Relaxed structures: F-43m SiGe(110) on F-43m ErAuSn(110)

3 cells of SiGe(110) on 2 of ErAuSn(110), with [1-1-2] along [001]; the film is strained by −2.3% and −2.3% in the plane and +1.6% along its normal. The learned potential PET-MAD placed the film on the substrate, for up to three pairs of terminations. DFT then relaxed up to 6 Å on each side of the interface, with the rest of the substrate held and the rest of the film rigid, and the same atoms of each slab alone.

The interface (Au20Er20Ge36H6Si36Sn20), relaxed in r2SCAN+rVV10:
138
Lattice="0 6.6178 0 -9.3589 0 0 0 0 60.48" pbc="T T F"
Sn -7.02 6.569 6.819
Sn -2.341 6.569 6.819
Au -4.681 1.525 7.003
Au -0.001 1.525 7.003
Er -7.022 3.335 7.027
Er -2.343 3.335 7.027
Er -4.679 0.027 9.354
Er 0 0.027 9.354
Sn -4.68 3.334 9.363
Sn 0 3.334 9.363
Au -7.019 4.988 9.387
Au -2.339 4.988 9.387
Sn -7.019 0 11.754
Sn -2.34 0 11.754
Au -4.679 1.654 11.754
Au 0 1.654 11.754
Er -7.019 3.309 11.754
Er -2.34 3.309 11.754
Er -4.679 0 14.094
Er 0 0 14.094
Sn -4.679 3.309 14.094
Sn 0 3.309 14.094
Au -7.019 4.963 14.094
Au -2.34 4.963 14.094
Sn -7.019 0 16.434
Sn -2.34 0 16.434
Au -4.679 1.654 16.434
Au 0 1.654 16.434
Er -7.019 3.309 16.434
Er -2.34 3.309 16.434
Er -4.679 0 18.773
Er 0 0 18.773
Sn -4.679 3.309 18.773
Sn 0 3.309 18.773
Au -7.019 4.963 18.773
Au -2.34 4.963 18.773
Sn -7.019 0 21.113
Sn -2.34 0 21.113
Au -4.679 1.654 21.113
Au 0 1.654 21.113
Er -7.019 3.309 21.113
Er -2.34 3.309 21.113
Er -4.679 0 23.453
Er 0 0 23.453
Sn -4.679 3.309 23.453
Sn 0 3.309 23.453
Au -7.019 4.963 23.453
Au -2.34 4.963 23.453
Sn -7.005 0.077 25.8
Au -4.662 1.683 25.81
Au -0.005 1.651 25.772
Er -7.001 3.351 25.76
Sn -2.347 6.59 25.79
Er -2.346 3.319 25.857
Au -6.95 5.115 28.019
Sn -9.146 3.415 28.059
Er -4.478 0.037 28.169
Sn -4.878 3.316 28.205
Er -0.283 0.195 28.271
Au -2.349 4.805 28.27
Ge -2.518 1.411 30.265
Si -4.925 1.75 30.439
Si -2.036 3.788 30.5
Ge -5.972 6.091 30.493
Si -8.313 6.092 30.598
Ge -9.051 3.809 30.717
Si -1.999 0.53 32.455
Si -8.164 2.631 32.539
Ge -5.804 2.742 32.46
Ge -2.778 4.915 32.478
Si -5.118 5.014 32.463
Ge -9.02 0.457 32.624
Si -5.079 1.643 34.468
Ge -2.734 1.597 34.464
Ge -8.967 3.784 34.48
Si -1.978 3.831 34.461
Si -8.205 6.002 34.534
Ge -5.859 6.031 34.487
Ge -8.976 0.493 36.463
Si -1.974 0.52 36.463
Si -8.213 2.726 36.463
Ge -5.856 2.699 36.463
Si -5.093 4.932 36.463
Ge -2.736 4.905 36.463
Si -5.093 1.623 38.45
Ge -2.736 1.596 38.45
Ge -8.976 3.802 38.45
Si -1.974 3.829 38.45
Si -8.213 6.035 38.45
Ge -5.856 6.008 38.45
Ge -8.976 0.493 40.438
Si -1.974 0.52 40.437
Si -8.213 2.726 40.437
Ge -5.856 2.699 40.438
Si -5.093 4.932 40.437
Ge -2.736 4.905 40.438
Si -5.093 1.623 42.425
Ge -2.736 1.596 42.425
Ge -8.976 3.802 42.425
Si -1.974 3.829 42.425
Si -8.213 6.035 42.425
Ge -5.856 6.008 42.425
Ge -8.976 0.493 44.412
Si -1.974 0.52 44.412
Si -8.213 2.726 44.412
Ge -5.856 2.699 44.412
Si -5.093 4.932 44.412
Ge -2.736 4.905 44.412
Si -5.093 1.623 46.4
Ge -2.736 1.596 46.4
Ge -8.976 3.802 46.4
Si -1.974 3.829 46.4
Si -8.213 6.035 46.4
Ge -5.856 6.008 46.4
Ge -8.972 0.494 48.381
Si -1.972 0.519 48.383
Si -8.211 2.725 48.383
Ge -5.852 2.7 48.381
Si -5.092 4.931 48.383
Ge -2.732 4.906 48.381
Si -5.092 1.625 50.37
Ge -2.73 1.594 50.367
Ge -8.969 3.8 50.367
Si -1.973 3.831 50.37
Si -8.212 6.036 50.37
Ge -5.849 6.006 50.367
Ge -8.982 0.502 52.336
Si -1.972 0.515 52.348
Si -8.211 2.721 52.348
Ge -5.862 2.708 52.336
Si -5.092 4.927 52.348
Ge -2.743 4.914 52.336
H -2.506 1.266 53.521
H -8.745 3.472 53.521
H -5.625 5.678 53.521
H -5.325 1.944 53.557
H -2.205 4.15 53.557
H -8.445 6.356 53.557

The strained slab of F-43m SiGe(110) alone (Ge36H6Si36), relaxed in r2SCAN+rVV10:
78
Lattice="0 6.6178 0 -9.3589 0 0 0 0 38.4" pbc="T T F"
Ge -2.568 1.436 7.505
Ge -8.808 3.642 7.505
Ge -5.688 5.848 7.505
Si -4.806 1.295 8.317
Si -1.686 3.501 8.317
Si -7.925 5.707 8.317
Ge -8.966 0.559 9.85
Si -1.98 0.615 9.752
Si -8.22 2.821 9.752
Ge -5.846 2.765 9.85
Si -5.1 5.027 9.752
Ge -2.726 4.971 9.85
Ge -2.715 1.641 11.8
Si -5.077 1.679 11.842
Ge -8.954 3.847 11.8
Si -1.958 3.885 11.842
Si -8.197 6.091 11.842
Ge -5.835 6.053 11.8
Ge -8.967 0.555 13.812
Si -1.965 0.582 13.812
Si -8.204 2.788 13.812
Ge -5.847 2.761 13.812
Si -5.084 4.994 13.812
Ge -2.728 4.967 13.812
Si -5.084 1.685 15.799
Ge -2.728 1.658 15.799
Ge -8.967 3.864 15.799
Si -1.965 3.891 15.799
Si -8.204 6.097 15.799
Ge -5.847 6.07 15.799
Ge -8.967 0.555 17.787
Si -1.965 0.582 17.786
Si -8.204 2.788 17.786
Ge -5.847 2.761 17.787
Si -5.084 4.994 17.786
Ge -2.728 4.967 17.787
Si -5.084 1.685 19.774
Ge -2.728 1.658 19.774
Ge -8.967 3.864 19.774
Si -1.965 3.891 19.774
Si -8.204 6.097 19.774
Ge -5.847 6.07 19.774
Ge -8.967 0.555 21.762
Si -1.965 0.582 21.761
Si -8.204 2.788 21.761
Ge -5.847 2.761 21.762
Si -5.084 4.994 21.761
Ge -2.728 4.967 21.762
Si -5.084 1.685 23.749
Ge -2.728 1.658 23.749
Ge -8.967 3.864 23.749
Si -1.965 3.891 23.749
Si -8.204 6.097 23.749
Ge -5.847 6.07 23.749
Ge -8.963 0.556 25.73
Si -1.963 0.581 25.732
Si -8.203 2.787 25.732
Ge -5.843 2.762 25.73
Si -5.083 4.993 25.732
Ge -2.724 4.968 25.73
Si -5.084 1.687 27.719
Ge -2.721 1.657 27.716
Ge -8.96 3.862 27.716
Si -1.964 3.893 27.719
Si -8.203 6.099 27.719
Ge -5.841 6.068 27.716
Ge -8.973 0.564 29.685
Si -1.963 0.578 29.697
Si -8.203 2.784 29.697
Ge -5.853 2.77 29.685
Si -5.083 4.989 29.697
Ge -2.734 4.976 29.685
H -2.497 1.329 30.87
H -5.316 2.006 30.906
H -8.736 3.534 30.87
H -2.197 4.212 30.906
H -5.617 5.74 30.87
H -8.436 6.418 30.906
